Relaxed structures from a DFT study of the etch step (*O)SiF3 + CF4(g) → *OCF3 + SiF4(g) (CF4 breaking the last Si-O back bond; once the site has reacted with 2 HF) on α-cristobalite SiO2(101) with 4.9 single silanols per nm²

They can include metastable forms, forms that only their symmetry keeps from distorting, and reference structures, such as a clean host or a free molecule. Many lattices were held, and may come from another functional. Learned potentials proposed many of the starting structures, and made any amorphous part.

A slab (1 C, 3 F, 17 H, 63 O and 31 Si atoms), relaxed in r2SCAN+rVV10 with the first 40 atoms held:
115
Lattice="12.8567 0 0 -2.0524 12.6918 0 0 0 25" pbc="T T F"
H 7.08 2.814 6
H 3.353 5.987 6
H -0.375 9.16 6
H 8.755 12.333 6
H 1.73 0.184 6.474
H 10.859 3.357 6.474
H 7.132 6.53 6.474
H 3.405 9.703 6.474
O 5.86 1.102 7.332
O 2.133 4.275 7.332
O 11.262 7.448 7.332
O 7.535 10.621 7.332
Si 6.589 2.542 7.355
Si 2.862 5.715 7.355
Si -0.866 8.888 7.355
Si 8.264 12.061 7.355
Si 2.254 0.295 7.843
O 9.267 0.518 7.774
Si 11.383 3.467 7.843
O 5.539 3.691 7.774
Si 7.656 6.64 7.843
O 1.812 6.864 7.774
Si 3.929 9.813 7.843
O 10.941 10.037 7.774
O 0 2.816 7.898
O 9.129 5.989 7.898
O 5.402 9.162 7.898
O 1.675 12.335 7.898
Si 5.232 0.017 8.345
O 2.383 1.84 8.29
Si 1.505 3.19 8.345
O 11.512 5.013 8.29
Si 10.634 6.363 8.345
O 7.785 8.186 8.29
Si 6.907 9.536 8.345
O 4.058 11.358 8.29
O 7.806 2.577 8.414
O 4.078 5.75 8.414
O 0.351 8.923 8.414
O 9.481 12.096 8.414
Si 9.107 1.723 8.847
Si 10.777 11.237 8.85
O 10.41 2.673 8.871
Si 5.378 4.892 8.852
O 6.679 5.848 8.862
Si 1.65 8.064 8.855
O 2.953 9.021 8.864
O -0.774 12.189 8.865
O 1.543 3.875 9.804
O 10.67 7.046 9.804
O 6.934 10.156 9.83
O 5.268 0.59 9.859
O 5.199 4.293 10.339
O 10.527 10.669 10.339
O 8.926 1.15 10.365
O 1.454 7.492 10.353
H 5.39 11.985 10.952
O 0.167 2.185 11.214
O 9.116 5.472 11.182
Si 9.964 6.851 11.235
Si 4.515 0.432 11.288
Si 0.89 3.634 11.252
O 5.421 8.565 11.334
Si 6.214 9.97 11.268
O 1.627 11.728 11.276
O 3.523 1.7 11.492
O 5.156 11.194 11.456
O -0.172 4.808 11.577
O 8.98 8.086 11.557
Si 9.517 1.511 11.832
Si 5.68 4.529 11.871
Si 1.912 7.703 11.896
Si 11.03 10.868 11.864
O -0.387 10.165 12.041
O 10.948 0.844 12.092
O 9.623 3.085 12.126
O 7.166 3.941 12.114
O 5.771 6.103 12.205
O 3.375 7.083 12.15
O -1.624 12.432 12.221
Si 8.692 4.401 12.323
O 2.006 9.271 12.279
Si 12.513 1.149 12.355
O 2.044 3.691 12.385
O 11.114 6.802 12.372
Si 4.92 7.462 12.421
O 7.371 10.027 12.397
Si 1.132 10.628 12.355
O 5.538 0.52 12.536
H 4.131 12.496 12.628
Si 3.347 2.776 12.697
Si -0.426 5.929 12.724
Si 8.694 9.162 12.74
O 8.43 0.796 12.842
O 4.64 3.739 12.823
O 0.845 6.922 12.835
O 9.958 10.17 12.854
O -0.105 1.817 13.819
O 8.939 5.059 13.791
O 1.278 11.338 13.814
O 5.095 8.027 13.925
H 0.81 1.785 14.142
O 2.979 2.009 14.088
H 9.848 5.014 14.125
O -0.803 5.197 14.131
O 8.36 8.388 14.13
C 8.337 0.924 14.169
H 8.696 7.49 14.242
H 5.994 8.205 14.233
H 3.485 1.21 14.284
H -0.401 4.338 14.31
F 7.728 2.067 14.52
H 1.275 10.77 14.589
F 5.57 12.6 14.665
F 9.543 0.917 14.77

A slab (1 C, 3 F, 17 H, 63 O and 31 Si atoms), relaxed in r2SCAN+rVV10 with the first 40 atoms held:
115
Lattice="12.8567 0 0 -2.0524 12.6918 0 0 0 25" pbc="T T F"
H 7.08 2.814 6
H 3.353 5.987 6
H -0.375 9.16 6
H 8.755 12.333 6
H 1.73 0.184 6.474
H 10.859 3.357 6.474
H 7.132 6.53 6.474
H 3.405 9.703 6.474
O 5.86 1.102 7.332
O 2.133 4.275 7.332
O 11.262 7.448 7.332
O 7.535 10.621 7.332
Si 6.589 2.542 7.355
Si 2.862 5.715 7.355
Si -0.866 8.888 7.355
Si 8.264 12.061 7.355
Si 2.254 0.295 7.843
O 9.267 0.518 7.774
Si 11.383 3.467 7.843
O 5.539 3.691 7.774
Si 7.656 6.64 7.843
O 1.812 6.864 7.774
Si 3.929 9.813 7.843
O 10.941 10.037 7.774
O 0 2.816 7.898
O 9.129 5.989 7.898
O 5.402 9.162 7.898
O 1.675 12.335 7.898
Si 5.232 0.017 8.345
O 2.383 1.84 8.29
Si 1.505 3.19 8.345
O 11.512 5.013 8.29
Si 10.634 6.363 8.345
O 7.785 8.186 8.29
Si 6.907 9.536 8.345
O 4.058 11.358 8.29
O 7.806 2.577 8.414
O 4.078 5.75 8.414
O 0.351 8.923 8.414
O 9.481 12.096 8.414
Si 9.106 1.722 8.846
Si 10.777 11.237 8.85
O 10.41 2.672 8.871
Si 5.378 4.892 8.852
O 6.679 5.849 8.862
Si 1.65 8.064 8.855
O 2.953 9.021 8.864
O -0.774 12.189 8.865
O 1.545 3.88 9.801
O 10.666 7.042 9.806
O 6.933 10.158 9.83
O 5.265 0.593 9.857
O 5.205 4.292 10.34
O 10.531 10.666 10.337
O 8.923 1.144 10.364
O 1.454 7.49 10.352
H 5.392 11.993 10.992
O 0.179 2.187 11.212
O 9.113 5.472 11.193
Si 9.962 6.849 11.239
Si 4.511 0.439 11.286
Si 0.893 3.64 11.251
O 5.43 8.56 11.333
Si 6.214 9.97 11.268
O 1.632 11.731 11.281
O 3.515 1.706 11.483
O 5.148 11.185 11.463
O -0.173 4.81 11.576
O 8.982 8.088 11.56
Si 9.527 1.501 11.825
Si 5.684 4.527 11.872
Si 1.916 7.701 11.892
Si 11.038 10.866 11.861
O -0.38 10.161 12.04
O 10.964 0.843 12.076
O 9.625 3.076 12.113
O 7.167 3.933 12.124
O 3.379 7.079 12.143
O 5.776 6.1 12.208
O -1.609 12.431 12.211
Si 12.527 1.146 12.348
Si 8.696 4.39 12.328
O 2.014 9.27 12.274
O 2.046 3.7 12.385
O 11.115 6.803 12.373
Si 4.923 7.459 12.419
O 7.374 10.033 12.395
Si 1.139 10.625 12.355
O 5.529 0.551 12.537
Si 3.346 2.779 12.692
Si -0.424 5.931 12.723
Si 8.697 9.169 12.739
H 4.113 12.527 12.67
O 8.459 0.769 12.846
O 4.642 3.737 12.821
O 0.848 6.923 12.833
O 9.964 10.174 12.852
O -0.095 1.806 13.815
O 8.947 5.035 13.799
O 1.288 11.33 13.817
O 5.092 8.027 13.923
H 0.821 1.776 14.137
O 2.979 2.011 14.083
H 9.858 4.99 14.13
O -0.801 5.2 14.132
O 8.358 8.401 14.132
C 8.474 0.748 14.182
H 5.989 8.206 14.235
H 3.501 1.225 14.287
H -0.382 4.353 14.323
H 8.723 7.519 14.268
H 1.283 10.758 14.588
F 5.477 12.603 14.623
F 9.652 0.335 14.68
F 8.228 1.963 14.705

A slab (1 C, 3 F, 17 H, 63 O and 31 Si atoms), relaxed in r2SCAN+rVV10 with the first 40 atoms held:
115
Lattice="12.8567 0 0 -2.0524 12.6918 0 0 0 25" pbc="T T F"
H 7.08 2.814 6
H 3.353 5.987 6
H -0.375 9.16 6
H 8.755 12.333 6
H 1.73 0.184 6.474
H 10.859 3.357 6.474
H 7.132 6.53 6.474
H 3.405 9.703 6.474
O 5.86 1.102 7.332
O 2.133 4.275 7.332
O 11.262 7.448 7.332
O 7.535 10.621 7.332
Si 6.589 2.542 7.355
Si 2.862 5.715 7.355
Si -0.866 8.888 7.355
Si 8.264 12.061 7.355
Si 2.254 0.295 7.843
O 9.267 0.518 7.774
Si 11.383 3.467 7.843
O 5.539 3.691 7.774
Si 7.656 6.64 7.843
O 1.812 6.864 7.774
Si 3.929 9.813 7.843
O 10.941 10.037 7.774
O 0 2.816 7.898
O 9.129 5.989 7.898
O 5.402 9.162 7.898
O 1.675 12.335 7.898
Si 5.232 0.017 8.345
O 2.383 1.84 8.29
Si 1.505 3.19 8.345
O 11.512 5.013 8.29
Si 10.634 6.363 8.345
O 7.785 8.186 8.29
Si 6.907 9.536 8.345
O 4.058 11.358 8.29
O 7.806 2.577 8.414
O 4.078 5.75 8.414
O 0.351 8.923 8.414
O 9.481 12.096 8.414
Si 9.107 1.722 8.84
O 10.409 2.676 8.869
Si 5.378 4.892 8.853
O 6.683 5.842 8.865
Si 1.651 8.065 8.855
O 2.955 9.018 8.865
Si 10.779 11.238 8.851
O -0.773 12.192 8.866
O 5.258 0.633 9.839
O 1.545 3.871 9.805
O 10.659 7.017 9.819
O 6.901 10.153 9.834
O 5.19 4.292 10.344
O 10.559 10.676 10.348
O 8.936 1.151 10.351
O 1.446 7.498 10.355
O 0.176 2.161 11.211
Si 0.893 3.613 11.249
O 9.134 5.421 11.226
Si 4.525 0.397 11.256
Si 9.975 6.81 11.26
O 5.615 8.354 11.271
Si 6.217 9.865 11.277
O 1.743 11.65 11.265
O 3.443 1.593 11.47
O -0.173 4.774 11.589
O 8.994 8.041 11.596
O 4.989 10.856 11.587
Si 9.531 1.451 11.813
Si 5.674 4.436 11.884
Si 1.94 7.671 11.891
Si 11.067 10.867 11.874
H 5.103 11.73 11.977
O 10.963 0.791 12.075
O 7.169 3.839 12.092
O 3.414 7.053 12.082
O -0.336 10.198 12.059
O 9.619 3.012 12.177
Si 8.688 4.333 12.341
O 2.036 9.225 12.323
O -1.596 12.43 12.254
Si 12.516 1.133 12.356
O 2.064 3.665 12.371
O 5.743 5.968 12.35
O 11.139 6.773 12.384
Si 4.962 7.388 12.402
O 7.406 10.021 12.374
Si 1.196 10.597 12.374
O 5.589 0.447 12.493
H 6.063 1.271 12.654
Si 3.306 2.672 12.676
Si -0.403 5.899 12.738
Si 8.719 9.158 12.745
O 8.437 0.67 12.79
O 4.675 3.534 12.795
O 0.887 6.868 12.829
O 9.998 10.148 12.849
O -0.137 1.827 13.814
O 8.888 4.966 13.825
O 1.305 11.307 13.842
O 5.084 8.05 13.873
C 8.356 0.741 14.124
O 2.912 1.905 14.061
O -0.774 5.17 14.148
H 3.244 1.004 14.174
H 0.771 1.789 14.158
H 9.794 4.942 14.168
H 5.972 8.245 14.2
O 8.366 8.431 14.157
H -0.396 4.297 14.309
H 8.748 7.563 14.33
H 2.083 11.076 14.359
F 7.471 1.692 14.496
F 5.88 12.271 14.619
F 9.53 1.046 14.7

A slab (1 C, 3 F, 17 H, 63 O and 31 Si atoms), relaxed in r2SCAN+rVV10 with the first 40 atoms held:
115
Lattice="12.8567 0 0 -2.0524 12.6918 0 0 0 25" pbc="T T F"
H 7.08 2.814 6
H 3.353 5.987 6
H -0.375 9.16 6
H 8.755 12.333 6
H 1.73 0.184 6.474
H 10.859 3.357 6.474
H 7.132 6.53 6.474
H 3.405 9.703 6.474
O 5.86 1.102 7.332
O 2.133 4.275 7.332
O 11.262 7.448 7.332
O 7.535 10.621 7.332
Si 6.589 2.542 7.355
Si 2.862 5.715 7.355
Si -0.866 8.888 7.355
Si 8.264 12.061 7.355
Si 2.254 0.294 7.843
O 9.266 0.518 7.774
Si 11.383 3.467 7.843
O 5.539 3.691 7.774
Si 7.656 6.64 7.843
O 1.812 6.864 7.774
Si 3.929 9.813 7.843
O 10.942 10.037 7.774
O 0 2.816 7.898
O 9.129 5.989 7.898
O 5.402 9.162 7.898
O 1.675 12.335 7.898
Si 5.232 0.017 8.345
O 2.383 1.84 8.29
Si 1.505 3.19 8.345
O 11.512 5.013 8.29
Si 10.634 6.363 8.345
O 7.785 8.186 8.29
Si 6.907 9.536 8.345
O 4.058 11.358 8.29
O 7.806 2.577 8.414
O 4.078 5.75 8.414
O 0.351 8.923 8.414
O 9.48 12.096 8.414
Si 9.106 1.721 8.847
Si 10.777 11.237 8.849
O 10.41 2.672 8.872
Si 5.378 4.892 8.854
O 6.679 5.849 8.862
Si 1.651 8.065 8.855
O 2.953 9.022 8.865
O -0.775 12.19 8.865
O 1.546 3.883 9.801
O 10.661 7.041 9.808
O 6.934 10.16 9.829
O 5.269 0.596 9.856
O 5.209 4.292 10.342
O 10.532 10.664 10.336
O 8.921 1.138 10.361
O 1.456 7.493 10.353
H 5.381 11.987 10.977
O 0.179 2.195 11.214
O 9.113 5.472 11.205
Si 9.96 6.851 11.244
Si 4.512 0.447 11.284
Si 0.895 3.647 11.252
O 5.435 8.559 11.332
Si 6.214 9.972 11.266
O 1.634 11.738 11.28
O 3.512 1.712 11.477
O 5.144 11.184 11.459
O -0.167 4.821 11.577
O 8.983 8.091 11.569
Si 9.531 1.49 11.821
Si 5.685 4.526 11.875
Si 1.92 7.709 11.892
Si 11.042 10.869 11.857
O -0.375 10.164 12.037
O 10.97 0.84 12.069
O 9.621 3.066 12.103
O 7.167 3.931 12.134
O 3.382 7.083 12.144
O 5.777 6.099 12.21
O -1.6 12.435 12.2
Si 12.531 1.147 12.345
Si 8.698 4.382 12.333
O 2.021 9.278 12.27
O 2.046 3.705 12.386
O 11.116 6.808 12.375
Si 4.927 7.46 12.42
O 7.374 10.04 12.392
Si 1.143 10.631 12.352
O 5.528 0.567 12.535
Si 3.345 2.781 12.69
Si -0.419 5.943 12.724
Si 8.698 9.18 12.742
H 4.123 12.555 12.672
O 8.472 0.747 12.845
O 4.64 3.737 12.824
O 0.851 6.936 12.834
O 9.967 10.183 12.851
O -0.097 1.796 13.817
O 8.958 5.006 13.81
O 1.289 11.334 13.816
O 5.097 8.028 13.924
H 0.818 1.768 14.141
O 2.974 2.006 14.077
H 9.872 4.97 14.131
O -0.793 5.218 14.136
O 8.354 8.425 14.14
C 8.57 0.59 14.169
H 5.994 8.209 14.233
H 3.486 1.211 14.272
H 8.745 7.558 14.299
H -0.34 4.395 14.353
F 7.627 12.619 14.532
H 1.302 10.759 14.585
F 5.465 12.582 14.609
F 8.581 1.771 14.814

A slab (1 C, 3 F, 17 H, 63 O and 31 Si atoms), relaxed in r2SCAN+rVV10 with the first 40 atoms held:
115
Lattice="12.8567 0 0 -2.0524 12.6918 0 0 0 25" pbc="T T F"
H 7.08 2.814 6
H 3.353 5.987 6
H -0.375 9.16 6
H 8.755 12.333 6
H 1.73 0.184 6.474
H 10.859 3.357 6.474
H 7.132 6.53 6.474
H 3.405 9.703 6.474
O 5.86 1.102 7.332
O 2.133 4.275 7.332
O 11.262 7.448 7.332
O 7.535 10.621 7.332
Si 6.589 2.542 7.355
Si 2.862 5.715 7.355
Si -0.866 8.888 7.355
Si 8.264 12.061 7.355
Si 2.254 0.295 7.843
O 9.267 0.518 7.774
Si 11.383 3.467 7.843
O 5.539 3.691 7.774
Si 7.656 6.64 7.843
O 1.812 6.864 7.774
Si 3.929 9.813 7.843
O 10.941 10.037 7.774
O 0 2.816 7.898
O 9.129 5.989 7.898
O 5.402 9.162 7.898
O 1.675 12.335 7.898
Si 5.232 0.017 8.345
O 2.383 1.84 8.29
Si 1.505 3.19 8.345
O 11.512 5.013 8.29
Si 10.634 6.363 8.345
O 7.785 8.186 8.29
Si 6.907 9.536 8.345
O 4.058 11.358 8.29
O 7.806 2.577 8.414
O 4.078 5.75 8.414
O 0.351 8.923 8.414
O 9.481 12.096 8.414
Si 9.105 1.721 8.848
Si 1.653 8.066 8.85
Si 10.778 11.238 8.848
O 10.408 2.676 8.869
Si 5.374 4.889 8.85
O 6.682 5.84 8.867
O 2.955 9.025 8.871
O -0.772 12.189 8.867
O 5.262 0.632 9.834
O 1.549 3.87 9.806
O 10.678 6.994 9.83
O 6.9 10.167 9.832
O 5.147 4.283 10.329
O 1.477 7.492 10.348
O 10.549 10.66 10.337
O 8.942 1.154 10.362
O 0.219 2.156 11.228
O 5.672 8.307 11.25
Si 4.584 0.403 11.281
Si 0.936 3.609 11.27
O 9.192 5.412 11.295
Si 10.046 6.788 11.298
Si 6.259 9.821 11.276
O 1.767 11.657 11.256
O 3.501 1.573 11.557
O -0.118 4.775 11.636
O 9.06 8.023 11.624
O 5.039 10.845 11.633
H 4.186 10.403 11.747
Si 9.553 1.43 11.824
Si 5.704 4.387 11.845
Si 11.095 10.844 11.848
O 7.195 3.765 11.93
Si 2.002 7.682 11.868
O 10.997 0.771 12.035
O -0.312 10.135 11.985
O 3.473 7.054 12.057
O 9.645 2.988 12.219
O -1.552 12.404 12.22
Si 12.549 1.105 12.344
Si 8.673 4.285 12.323
O 5.82 5.923 12.315
O 2.127 9.259 12.254
Si 1.201 10.591 12.328
O 2.116 3.653 12.375
O 11.214 6.754 12.414
Si 5.032 7.328 12.383
O 7.444 9.994 12.364
H 4.411 12.662 12.392
O 5.662 0.508 12.475
Si 3.364 2.687 12.728
O 8.501 0.657 12.847
O 4.712 3.572 12.824
Si -0.304 5.91 12.787
O 0.947 6.938 12.832
Si 8.766 9.147 12.754
O 10.041 10.144 12.855
O -0.14 1.761 13.821
O 8.756 4.956 13.803
O 5.161 8.006 13.846
O 1.312 11.307 13.788
O 2.962 1.972 14.136
C 8.46 0.77 14.173
H 0.769 1.806 14.159
H 6.051 8.179 14.18
O 8.409 8.437 14.174
H 3.41 1.14 14.334
H -0.641 4.299 14.292
O -0.438 5.239 14.25
H 8.851 7.604 14.375
F 7.973 1.979 14.561
H 8.565 4.386 14.554
H 1.2 10.759 14.568
F 9.67 0.647 14.745
F 5.608 12.53 14.686
